Relaxed crystal structures

ZnSiO2(OH)2 (C2), relaxed in r2SCAN+D4:
{"group": "C2", "cell": {"a": 4.262, "b": 8.611, "c": 4.388, "beta": 89.31}, "sites": [["Si", "2a", 0, 0, 0], ["Zn", "2b", 0, 0.4953, 0.5], ["O", "4c", 0.2168, 0.1116, 0.219], ["O", "4c", 0.2194, 0.8942, 0.7825], ["H", "4c", 0.2429, 0.233, 0.2033]]}

ZnSiO2(OH)2 (P2/c), relaxed in r2SCAN+D4:
{"group": "P2/c", "cell": {"a": 4.272, "b": 4.351, "c": 8.569, "beta": 84.17}, "sites": [["Si", "2e", 0, 0.0477, 0.25], ["Zn", "2f", 0.5, 0.5744, 0.25], ["O", "4g", 0.1917, 0.2829, 0.3586], ["O", "4g", 0.7568, 0.8446, 0.3629], ["H", "4g", 0.2127, 0.2255, 0.4752]]}

LiSiO(OH)3 (Pc), relaxed in r2SCAN+D4:
{"group": "Pc", "cell": {"a": 4.192, "b": 4.57, "c": 8.421, "beta": 107.11}, "sites": [["Si", "2a", 0, 0.1045, 0], ["Li", "2a", 0.5201, 0.6219, -0.0019], ["O", "2a", 0.2925, 0.8942, 0.123], ["O", "2a", 0.8592, 0.3281, 0.1162], ["O", "2a", 0.1653, 0.3386, 0.8985], ["O", "2a", 0.7304, 0.8947, 0.8798], ["H", "2a", 0.4626, -0.0126, 0.2219], ["H", "2a", 0.8333, 0.2548, 0.2234], ["H", "2a", 0.166, 0.2854, 0.7864]]}

LiZnSiO3(OH) (P21), relaxed in r2SCAN+D4:
{"group": "P2_1", "cell": {"a": 4.33, "b": 4.287, "c": 8.776, "beta": 78.06}, "sites": [["Li", "2a", 0.7513, 0, 0.0003], ["Si", "2a", 0.6395, 0.4934, 0.2478], ["Zn", "2a", 0.1494, 0.0059, 0.2533], ["O", "2a", 0.9113, 0.2836, 0.1368], ["O", "2a", 0.4738, 0.7171, 0.1367], ["O", "2a", 0.8198, 0.7167, 0.357], ["O", "2a", 0.3834, 0.2798, 0.3609], ["H", "2a", 0.7208, 0.753, 0.4743]]}

ZnSiO2(OH)2 (Pc), relaxed in r2SCAN+D4:
{"group": "Pc", "cell": {"a": 4.317, "b": 4.312, "c": 8.528, "beta": 82.57}, "sites": [["Si", "2a", 0, 0.9343, 0], ["Zn", "2a", 0.503, 0.4338, 0.9928], ["O", "2a", 0.1836, 0.7102, 0.1153], ["O", "2a", 0.7456, 0.147, 0.1158], ["O", "2a", 0.2452, 0.1529, 0.8927], ["O", "2a", 0.8103, 0.717, 0.8924], ["H", "2a", 0.2084, 0.7728, 0.2312], ["H", "2a", 0.7789, 0.2038, 0.2314]]}

LiCdSiO3(OH) (P21), relaxed in r2SCAN+D4:
{"group": "P2_1", "cell": {"a": 4.679, "b": 4.625, "c": 8.417, "beta": 76.94}, "sites": [["Li", "2a", 0.751, 0, 0.0006], ["Si", "2a", 0.6463, 0.4927, 0.2374], ["Cd", "2a", 0.1548, 0.0044, 0.2431], ["O", "2a", 0.903, 0.3012, 0.1208], ["O", "2a", 0.4983, 0.6998, 0.1209], ["O", "2a", 0.8084, 0.6985, 0.3531], ["O", "2a", 0.4059, 0.2949, 0.3562], ["H", "2a", 0.7007, 0.7484, 0.4719]]}

LiAgZn2Si2O6(OH)2 (P1), relaxed in r2SCAN+D4:
{"group": "P1", "cell": {"a": 4.371, "b": 4.321, "c": 9.314, "alpha": 89.61, "beta": 101.43, "gamma": 89.97}, "sites": [["Li", "1a", 0, 0, 0], ["Ag", "1a", 0.4988, 0.5011, -0.0008], ["Si", "1a", 0.1206, 0.5009, 0.2636], ["Si", "1a", 0.3844, 0.0134, 0.7354], ["Zn", "1a", 0.6103, 0.9879, 0.2696], ["Zn", "1a", 0.8954, 0.4994, 0.732], ["O", "1a", 0.2646, 0.2545, 0.1618], ["O", "1a", 0.8755, 0.7369, 0.1618], ["O", "1a", 0.1909, 0.8125, 0.8374], ["O", "1a", 0.6755, 0.1948, 0.8378], ["O", "1a", 0.3856, 0.6991, 0.369], ["O", "1a", 0.9271, 0.2883, 0.3655], ["O", "1a", 0.1442, 0.2414, 0.6308], ["O", "1a", 0.5569, 0.7794, 0.6349], ["H", "1a", 0.4657, 0.7366, 0.5251], ["H", "1a", 0.0257, 0.2583, 0.4759]]}

MoSiN3H (R3m), relaxed in r2SCAN+D4:
{"group": "R3m", "cell": {"a": 2.894, "c": 23.77}, "sites": [["Mo", "3a", 0, 0, 0.3333], ["Si", "3a", 0, 0, 0.1242], ["N", "3a", 0, 0, 0.0522], ["N", "3a", 0, 0, 0.949], ["N", "3a", 0, 0, 0.8133], ["H", "3a", 0, 0, 0.9063]]}

AlMo3Si2ON8H3 (Cm), relaxed in r2SCAN+D4:
{"group": "Cm", "cell": {"a": 5.049, "b": 8.746, "c": 7.975, "beta": 77.86}, "sites": [["Mo", "2a", 0.659, 0, 0], ["Mo", "4b", 0.1637, 0.1683, 0.0008], ["Al", "2a", 0.8641, 0, 0.3967], ["Si", "4b", 0.8678, 0.3334, 0.3851], ["O", "2a", 0.9418, 0, 0.1612], ["N", "4b", 0.9431, 0.3335, 0.1586], ["N", "2a", 0.1989, 0, 0.45], ["N", "4b", 0.6701, 0.1763, 0.4499], ["N", "2a", 0.0465, 0, 0.8488], ["N", "4b", 0.0467, 0.333, 0.8451], ["H", "2a", 0.0949, 0, 0.7179], ["H", "4b", 0.088, 0.3305, 0.714]]}

AlMo3Si2ON8H3 (Cm), relaxed in r2SCAN+D4:
{"group": "Cm", "cell": {"a": 5.051, "b": 8.748, "c": 7.817, "beta": 77.07}, "sites": [["Mo", "2a", 0.663, 0, 0], ["Mo", "4b", 0.1672, 0.1683, 0.0007], ["Al", "2a", 0.8631, 0, 0.3956], ["Si", "4b", 0.8635, 0.3331, 0.3953], ["N", "2a", 0.9471, 0, 0.1528], ["N", "4b", 0.9417, 0.3343, 0.1648], ["N", "2a", 0.1903, 0, 0.4689], ["N", "4b", 0.6644, 0.1761, 0.4613], ["O", "2a", 0.0592, 0, 0.8298], ["N", "4b", 0.0529, 0.3331, 0.8443], ["H", "2a", 0.1087, 0, 0.696], ["H", "4b", 0.0952, 0.3309, 0.7092]]}

AlMo3Si2ON8H3 (Cm), relaxed in r2SCAN+rVV10:
{"group": "Cm", "cell": {"a": 5.054, "b": 8.758, "c": 7.914, "beta": 77.14}, "sites": [["Mo", "2a", 0.663, 0, 0], ["Mo", "4b", 0.1581, 0.1656, 0.0007], ["Al", "2a", 0.8503, 0, 0.3912], ["Si", "4b", 0.8649, 0.3281, 0.385], ["N", "2a", 0.9411, 0, 0.156], ["N", "4b", 0.9351, 0.3355, 0.1626], ["N", "2a", 0.187, 0, 0.4651], ["N", "4b", 0.6583, 0.1767, 0.4581], ["O", "2a", 0.0505, 0, 0.8383], ["N", "4b", 0.0463, 0.3332, 0.8462], ["H", "2a", 0.1449, 0, 0.6018], ["H", "4b", 0.0882, 0.3305, 0.7138]]}

AlMo3Si2ON8H3 (P3m1), relaxed in r2SCAN+D4:
{"group": "P3m1", "cell": {"a": 2.905, "c": 23.985}, "sites": [["Mo", "1b", "1/3", "2/3", 0], ["H", "1a", 0, 0, 0.9073], ["N", "1a", 0, 0, 0.9495], ["N", "1a", 0, 0, 0.0515], ["Al", "1a", 0, 0, 0.125], ["O", "1c", "2/3", "1/3", 0.1523], ["Mo", "1a", 0, 0, 0.3355], ["H", "1c", "2/3", "1/3", 0.2428], ["N", "1c", "2/3", "1/3", 0.2851], ["N", "1c", "2/3", "1/3", 0.3871], ["Si", "1c", "2/3", "1/3", 0.4587], ["N", "1b", "1/3", "2/3", 0.4803], ["Mo", "1c", "2/3", "1/3", 0.6677], ["H", "1b", "1/3", "2/3", 0.575], ["N", "1b", "1/3", "2/3", 0.6173], ["N", "1b", "1/3", "2/3", 0.7193], ["Si", "1b", "1/3", "2/3", 0.7909], ["N", "1a", 0, 0, 0.8125]]}

AlMo3Si2ON8H3 (Cm), relaxed in r2SCAN+D4:
{"group": "Cm", "cell": {"a": 5.052, "b": 8.721, "c": 8.149, "beta": 78.15}, "sites": [["Mo", "2a", 0.666, 0, 0], ["Mo", "4b", 0.1636, 0.1662, 0.0004], ["Al", "2a", 0.8645, 0, 0.3773], ["Si", "4b", 0.8795, 0.3274, 0.3696], ["N", "2a", 0.9494, 0, 0.1515], ["N", "4b", 0.9444, 0.3347, 0.1572], ["O", "2a", 0.2092, 0, 0.4338], ["N", "4b", 0.671, 0.1774, 0.4461], ["N", "2a", 0.049, 0, 0.8473], ["N", "4b", 0.0472, 0.3332, 0.8495], ["H", "2a", 0.0945, 0, 0.7206], ["H", "4b", 0.0875, 0.3312, 0.7222]]}
